Relaxed surfaces of Cr5O12 (Pbcn)

Miller indices refer to the conventional cell with roughly a = 12.1 Å, b = 8.9 Å, c = 8.9 Å. A slab's termination, or an adsorbate's site, needn't be the most stable one. Unless it was free, the lattice is the bulk crystal's, which may come from another functional.

A (100) slab with H2O added as an adsorbate (20 Cr, 2 H and 49 O atoms), relaxed in r2SCAN+U with the first 20 atoms held:
71
Lattice="8.8725 0 0 0 8.9218 0 0 0 26.068" pbc="T T F"
O 5.942 0.17 5.844
O 2.931 4.622 5.847
O 5.612 2.716 6.533
O 3.24 7.17 6.53
O 3.619 0.9 6.917
Cr 5.284 1.109 6.909
O 5.249 5.366 6.918
Cr 3.583 5.567 6.91
Cr 6.539 4.096 7.409
Cr 2.326 8.556 7.408
O 8.093 2.929 7.504
O 0.758 7.407 7.501
O 1.107 1.092 7.789
O 7.778 5.538 7.784
O 5.87 0.767 8.413
O 2.997 5.225 8.414
Cr 0.218 2.207 8.59
Cr 8.645 6.669 8.588
O 6 3.816 9.158
O 2.859 8.268 9.157
O 1.189 3.311 9.308
O 7.661 7.756 9.315
O 0.706 5.967 9.743
O 8.173 1.491 9.751
Cr 6.665 0.301 10.108
Cr 2.198 4.766 10.09
O 3.666 3.526 10.463
O 5.195 7.984 10.459
Cr 5.296 3.372 10.579
Cr 3.566 7.819 10.578
O 5.669 1.812 10.907
O 3.204 6.253 10.906
O 5.873 4.38 11.733
O 2.989 8.808 11.741
O 1.42 4.35 11.825
O 7.378 8.822 11.876
O 1.203 1.804 12.668
O 7.651 6.259 12.685
Cr 0.847 3.367 12.995
Cr 7.989 7.837 13.039
O 8.092 3.542 13.127
O 0.755 8.012 13.105
Cr 6.63 4.799 13.448
Cr 2.215 0.305 13.468
O 3.715 1.533 13.76
O 5.118 5.967 13.791
O 5.61 3.352 14.218
O 3.218 7.768 14.259
O 1.561 3.805 14.422
O 7.346 8.22 14.482
Cr 4.654 2.225 14.91
Cr 4.202 6.671 14.963
O 1.505 0.785 15.17
O 7.397 5.252 15.199
O 5.551 1.114 15.677
O 3.335 5.533 15.78
O 5.202 7.385 16.03
O 3.686 2.92 16.055
Cr 2.165 4.05 16.149
Cr 6.669 8.653 16.337
O 8.084 0.985 16.556
O 0.778 5.282 16.645
Cr 0.865 1.112 16.657
Cr 8.02 5.458 16.69
O 1.254 2.701 17.085
O 7.701 7.127 17.215
O 1.415 0.108 17.727
O 7.386 4.461 17.706
H 7.243 7.388 18.067
O 6.165 8.747 18.137
H 6.482 0.626 18.569

A (100) slab with H2O added as an adsorbate (20 Cr, 2 H and 49 O atoms), relaxed in r2SCAN+U with the first 20 atoms held:
71
Lattice="8.8725 0 0 0 8.9218 0 0 0 26.068" pbc="T T F"
O 5.942 0.17 5.844
O 2.931 4.622 5.847
O 5.612 2.716 6.533
O 3.24 7.17 6.53
O 3.619 0.9 6.917
Cr 5.284 1.109 6.909
O 5.249 5.366 6.918
Cr 3.583 5.567 6.91
Cr 6.539 4.096 7.409
Cr 2.326 8.556 7.408
O 8.093 2.929 7.504
O 0.758 7.407 7.501
O 1.107 1.092 7.789
O 7.778 5.538 7.784
O 5.87 0.767 8.413
O 2.997 5.225 8.414
Cr 0.218 2.207 8.59
Cr 8.645 6.669 8.588
O 6 3.816 9.158
O 2.859 8.268 9.157
O 1.189 3.311 9.307
O 7.66 7.756 9.313
O 0.706 5.968 9.743
O 8.172 1.491 9.75
Cr 6.664 0.302 10.102
Cr 2.199 4.764 10.09
O 3.664 3.523 10.46
O 5.194 7.985 10.46
Cr 5.295 3.369 10.58
Cr 3.566 7.819 10.578
O 5.669 1.807 10.905
O 3.205 6.254 10.905
O 5.866 4.367 11.74
O 2.99 8.806 11.745
O 1.42 4.346 11.822
O 7.395 8.817 11.864
O 1.211 1.796 12.668
O 7.647 6.264 12.679
Cr 0.846 3.36 12.99
Cr 7.99 7.833 13.029
O 8.09 3.527 13.112
O 0.752 8.004 13.117
Cr 2.221 0.305 13.472
Cr 6.637 4.785 13.469
O 3.725 1.513 13.787
O 5.134 5.98 13.803
O 5.603 3.34 14.235
O 3.219 7.766 14.262
O 1.552 3.801 14.416
O 7.319 8.236 14.469
Cr 4.652 2.218 14.942
Cr 4.205 6.671 14.968
O 1.487 0.776 15.175
O 7.425 5.22 15.17
O 5.562 1.107 15.712
O 3.338 5.531 15.768
O 3.667 2.922 16.059
Cr 2.118 4.087 16.15
O 5.189 7.391 16.058
Cr 6.72 8.577 16.267
O 8.083 0.94 16.608
Cr 0.87 1.114 16.664
O 0.814 5.345 16.655
Cr 8.024 5.548 16.668
O 1.213 2.712 17.068
O 7.698 7.143 17.074
O 1.474 0.152 17.748
O 7.373 4.589 17.731
O 6.096 0.042 18.203
H 6.381 0.937 18.434
H 6.617 8.358 18.749

A (100) slab with NH3 added as an adsorbate (20 Cr, 3 H, 1 N and 48 O atoms), relaxed in r2SCAN+U with the first 20 atoms held:
72
Lattice="8.8725 0 0 0 8.9218 0 0 0 26.068" pbc="T T F"
O 5.942 0.17 5.844
O 2.931 4.622 5.847
O 5.612 2.716 6.533
O 3.24 7.17 6.53
O 3.619 0.9 6.917
Cr 5.284 1.109 6.909
O 5.249 5.366 6.918
Cr 3.583 5.567 6.91
Cr 6.539 4.096 7.409
Cr 2.326 8.556 7.408
O 8.093 2.929 7.504
O 0.758 7.407 7.501
O 1.107 1.092 7.789
O 7.778 5.538 7.784
O 5.87 0.767 8.413
O 2.997 5.225 8.414
Cr 0.218 2.207 8.59
Cr 8.645 6.669 8.588
O 6 3.816 9.158
O 2.859 8.268 9.157
O 1.189 3.311 9.306
O 7.661 7.756 9.314
O 0.707 5.968 9.743
O 8.173 1.491 9.751
Cr 6.665 0.302 10.105
Cr 2.198 4.764 10.089
O 3.663 3.521 10.458
O 5.195 7.984 10.459
Cr 5.293 3.369 10.579
Cr 3.567 7.819 10.577
O 5.669 1.809 10.906
O 3.206 6.253 10.904
O 5.861 4.371 11.739
O 2.991 8.806 11.744
O 1.419 4.346 11.82
O 7.389 8.82 11.869
O 1.209 1.794 12.659
O 7.645 6.262 12.678
Cr 0.843 3.358 12.984
Cr 7.991 7.832 13.031
O 8.088 3.525 13.105
O 0.755 8 13.105
Cr 2.214 0.303 13.464
Cr 6.638 4.787 13.465
O 3.72 1.511 13.79
O 5.138 5.988 13.811
O 5.595 3.344 14.227
O 3.211 7.764 14.262
O 1.551 3.794 14.412
O 7.338 8.231 14.476
Cr 4.655 2.217 14.937
Cr 4.198 6.671 14.968
O 1.467 0.779 15.162
O 7.431 5.202 15.167
O 5.58 1.11 15.696
O 3.332 5.527 15.763
O 3.672 2.913 16.065
Cr 2.115 4.078 16.145
O 5.168 7.4 16.071
Cr 6.713 8.571 16.303
O 8.115 0.882 16.682
Cr 0.895 1.095 16.673
O 0.815 5.331 16.668
Cr 8.02 5.528 16.669
O 1.213 2.702 17.063
O 7.686 7.114 17.074
O 1.583 0.153 17.73
O 7.361 4.564 17.725
N 5.967 0.065 18.201
H 4.957 8.881 18.232
H 6.205 1.021 18.448
H 6.387 8.357 18.876

A (100) slab (20 Cr and 48 O atoms), relaxed in r2SCAN+U with the first 20 atoms held:
68
Lattice="8.8725 0 0 0 8.9218 0 0 0 26.068" pbc="T T F"
O 5.942 0.17 5.844
O 2.931 4.622 5.847
O 5.612 2.716 6.533
O 3.24 7.17 6.53
O 3.619 0.9 6.917
Cr 5.284 1.109 6.909
O 5.249 5.366 6.918
Cr 3.583 5.567 6.91
Cr 6.539 4.096 7.409
Cr 2.326 8.556 7.408
O 8.093 2.929 7.504
O 0.758 7.407 7.501
O 1.107 1.092 7.789
O 7.778 5.538 7.784
O 5.87 0.767 8.413
O 2.997 5.225 8.414
Cr 0.218 2.207 8.59
Cr 8.645 6.669 8.588
O 6 3.816 9.158
O 2.859 8.268 9.157
O 1.189 3.31 9.308
O 7.657 7.757 9.304
O 8.171 1.491 9.749
O 0.705 5.97 9.746
Cr 6.663 0.299 10.092
Cr 2.198 4.766 10.092
O 5.199 7.974 10.447
O 3.668 3.529 10.468
Cr 5.298 3.364 10.582
Cr 3.57 7.82 10.578
O 5.665 1.798 10.899
O 3.203 6.257 10.907
O 5.878 4.344 11.753
O 1.411 4.355 11.82
O 3.016 8.809 11.755
O 7.412 8.796 11.835
O 1.253 1.806 12.671
O 7.657 6.25 12.688
Cr 0.869 3.366 13.001
Cr 8.009 7.82 13.002
O 8.112 3.514 13.15
O 0.766 7.991 13.087
Cr 2.232 0.297 13.485
Cr 6.639 4.762 13.492
O 5.153 5.988 13.818
O 3.752 1.457 13.861
O 5.601 3.324 14.267
O 3.19 7.73 14.275
O 1.601 3.821 14.41
O 7.334 8.267 14.441
Cr 4.667 2.202 15.004
Cr 4.215 6.67 14.983
O 1.415 0.768 15.152
O 7.419 5.212 15.18
O 5.595 1.117 15.802
O 3.384 5.521 15.801
O 3.663 2.907 16.094
O 5.193 7.435 16.057
Cr 2.121 4.099 16.164
Cr 6.779 8.551 16.186
O 0.832 5.385 16.624
O 8.083 0.865 16.719
Cr 0.87 1.111 16.672
Cr 8.034 5.554 16.673
O 1.168 2.73 17.026
O 7.66 7.145 17.07
O 1.583 0.197 17.723
O 7.426 4.589 17.743
